Relaxed crystal structures

Sr3SnOS4 (P63/mmc), relaxed in r2SCAN:
{"group": "P6_3/mmc", "cell": {"a": 4.096, "c": 30.574}, "sites": [["Sr", "2a", 0, 0, 0], ["Sr", "4f", "1/3", "2/3", 0.6178], ["Sn", "2b", 0, 0, 0.25], ["O", "2c", "1/3", "2/3", 0.25], ["S", "4e", 0, 0, 0.1723], ["S", "4f", "1/3", "2/3", 0.0588]]}

Sr3SnOS4 (Pnma), relaxed in r2SCAN:
{"group": "Pnma", "cell": {"a": 11.254, "b": 9.109, "c": 9.179}, "sites": [["Sr", "8d", 0.2083, 0.0306, 0.5392], ["Sr", "4c", 0.4732, 0.25, 0.35], ["Sn", "4c", 0.4724, 0.25, 0.7254], ["O", "4c", 0.337, 0.25, 0.5905], ["S", "4c", 0.4578, 0.25, -0.0178], ["S", "8d", 0.5995, 0.0519, 0.6639], ["S", "4c", 0.2138, 0.25, 0.2544]]}

Sr3SnOS4 (Cmc21), relaxed in r2SCAN:
{"group": "Cmc2_1", "cell": {"a": 9.004, "b": 8.218, "c": 11.936}, "sites": [["Sr", "4a", 0, 0.0417, 0], ["Sr", "8b", 0.2137, 0.3031, 0.2338], ["Sn", "4a", 0, 0.487, 0.4883], ["O", "4a", 0, 0.3337, 0.0948], ["S", "4a", 0, 0.0185, 0.2519], ["S", "4a", 0, 0.4156, 0.7993], ["S", "8b", 0.2032, 0.2997, 0.4992]]}

Sr3SnS5 (Pbcn), no spin, relaxed in r2SCAN:
{"group": "Pbcn", "cell": {"a": 9.155, "b": 8.352, "c": 12.643}, "sites": [["Sr", "4c", 0, 0.0533, 0.25], ["Sr", "8d", 0.2125, 0.3032, 0.5109], ["Sn", "4c", 0, 0.5577, 0.25], ["S", "4a", 0, 0, 0], ["S", "8d", 0.0541, 0.391, 0.1046], ["S", "8d", 0.2033, 0.2687, 0.7755]]}

Sr3SnOS4 (Pca21), relaxed in r2SCAN:
{"group": "Pca2_1", "cell": {"a": 12.04, "b": 6.106, "c": 11.909}, "sites": [["Sr", "4a", 0.2315, 0.4152, 0.005], ["Sr", "4a", 0.2083, -0.0224, 0.2403], ["Sr", "4a", 0.9893, 0.4264, 0.2377], ["Sn", "4a", -0.0049, 0.0085, -0.0068], ["O", "4a", 0.0868, 0.1703, 0.0998], ["S", "4a", 0.8007, 0.0862, 0.0053], ["S", "4a", -0.0014, 0.617, 0.0033], ["S", "4a", 0.044, 0.0774, 0.8014], ["S", "4a", 0.239, 0.4913, 0.2555]]}

Sr3SnOS4 (Pa-3), relaxed in r2SCAN:
{"group": "Pa-3", "cell": {"a": 12.062}, "sites": [["Sr", "24d", 0.0131, 0.2466, 0.0342], ["Sn", "8c", 0.2519, 0.2519, 0.2519], ["O", "8c", 0.1583, 0.1583, 0.1583], ["S", "24d", 0.4469, 0.249, 0.2137], ["S", "4a", 0, 0, 0], ["S", "4b", 0.5, 0.5, 0.5]]}

Sr3SnOS4 (Pnma), relaxed in r2SCAN:
{"group": "Pnma", "cell": {"a": 6.18, "b": 9.325, "c": 16.812}, "sites": [["Sr", "4c", 0.2058, 0.25, 0.4145], ["Sr", "8d", 0.2526, 0.0603, 0.1899], ["O", "4c", 0.0237, 0.25, 0.2792], ["Sn", "4c", 0.618, 0.25, 0.5875], ["S", "4c", 0.2374, 0.25, 0.5985], ["S", "4c", 0.7134, 0.25, 0.4488], ["S", "8d", 0.7503, 0.0373, 0.6484]]}

Sr3SnOS4 (I-43m), relaxed in r2SCAN:
{"group": "I-43m", "cell": {"a": 12.211}, "sites": [["Sr", "12e", 0.2615, 0, 0], ["Sr", "12d", 0.25, 0.5, 0], ["Sn", "8c", 0.2541, 0.2541, 0.2541], ["O", "8c", 0.0698, 0.0698, 0.0698], ["S", "2a", 0, 0, 0], ["S", "6b", 0, 0.5, 0.5], ["S", "24g", 0.2534, 0.2534, -0.0301]]}

Sr3SnOS4 (Cm), relaxed in r2SCAN:
{"group": "Cm", "cell": {"a": 8.754, "b": 8.588, "c": 24.056, "beta": 90.87}, "sites": [["Sr", "2a", 0, 0, 0], ["Sr", "2a", 0.0109, 0, 0.2459], ["Sr", "2a", 0.0223, 0, 0.5209], ["Sr", "2a", 0.4999, 0, 0.0012], ["Sr", "2a", 0.5112, 0, 0.2539], ["Sr", "2a", 0.5218, 0, 0.5119], ["Sr", "4b", 0.2561, 0.25, 0.126], ["Sr", "4b", 0.2667, 0.25, 0.3834], ["Sr", "4b", 0.278, 0.2501, 0.6404], ["Sn", "2a", 0.0252, 0, 0.7648], ["Sn", "2a", 0.5253, 0, 0.7624], ["Sn", "4b", 0.2516, 0.2487, 0.878], ["O", "2a", 0.1511, 0, 0.3476], ["O", "2a", 0.8793, 0, 0.3476], ["O", "4b", 0.0182, 0.1387, 0.4195], ["S", "2a", 0.0058, 0, 0.1244], ["S", "2a", 0.0167, 0, 0.3837], ["S", "2a", 0.0278, 0, 0.6426], ["S", "2a", 0.4355, 0, 0.8815], ["S", "2a", 0.5059, 0, 0.1269], ["S", "2a", 0.5166, 0, 0.3825], ["S", "2a", 0.527, 0, 0.6398], ["S", "2a", 0.9321, 0, 0.8812], ["S", "4b", 0.2506, 0.25, 0.0002], ["S", "4b", 0.2611, 0.25, 0.2509], ["S", "4b", 0.2721, 0.2501, 0.5149], ["S", "4b", 0.3431, 0.2502, 0.7598]]}

Sr3SnOS4 (Pca21), no spin, relaxed in r2SCAN:
{"group": "Pca2_1", "cell": {"a": 12.051, "b": 6.11, "c": 12.022}, "sites": [["Sr", "4a", 0.4879, 0.4297, 0], ["Sr", "4a", 0.4633, 1.0128, 0.2316], ["Sr", "4a", 0.2434, 0.4745, 0.2366], ["Sn", "4a", 0.2512, -0.0046, 0.9848], ["O", "4a", 0.346, 0.1703, 0.0816], ["S", "4a", 0.0569, 0.0749, -0.0055], ["S", "4a", 0.2507, 0.6038, 0.0025], ["S", "4a", 0.2902, 0.0051, 0.7883], ["S", "4a", 0.4919, 0.517, 0.2503]]}

Sr3SnOS4 (R3c), relaxed in r2SCAN:
{"group": "R3c", "cell": {"a": 17.06, "c": 20.859}, "sites": [["Sr", "18b", 0.0883, 0.9403, 0.1513], ["Sr", "18b", 0.5562, 0.3853, 0.1745], ["Sr", "18b", 0.3953, 0.3104, 0.3174], ["Sr", "18b", 0.317, 0.3826, 0.1692], ["Sn", "6a", 0, 0, -0.0034], ["Sn", "18b", 0.3362, 0.165, 0.1589], ["O", "6a", 0, 0, 0.0905], ["O", "18b", 0.3886, 0.2844, 0.1985], ["S", "6a", 0, 0, 0.2538], ["S", "18b", 0.4889, 0.495, 0.2489], ["S", "18b", 0.8567, 0.9064, 0.9453], ["S", "18b", 0.2129, 0.1281, 0.0875], ["S", "18b", 0.4396, 0.1375, 0.0986], ["S", "18b", 0.2717, 0.0385, 0.2306]]}
